Relaxed surfaces of GeAsHf2S4 (P-3m1)

Miller indices refer to the conventional cell with roughly a = 3.7 Å, c = 35.4 Å. A slab's termination, or an adsorbate's site, needn't be the most stable one. Unless it was free, the lattice is the bulk crystal's, which may come from another functional.

A (0001) slab (2 As, 2 Ge, 4 Hf and 8 S atoms), relaxed in r2SCAN:
16
Lattice="3.6817 0 0 -1.8408 3.1884 0 0 0 44.4832" pbc="T T F"
S 0 2.126 7.521
Hf 0 0 8.937
S 1.841 1.063 10.354
S 0 2.126 13.629
Hf 0 0 15.046
S 1.841 1.063 16.465
As 0 2.126 19.873
Ge 0 0 21.023
Ge 0 0 23.461
As 1.841 1.063 24.61
S 0 2.126 28.019
Hf 0 0 29.437
S 1.841 1.063 30.854
S 0 2.126 34.129
Hf 0 0 35.546
S 1.841 1.063 36.963
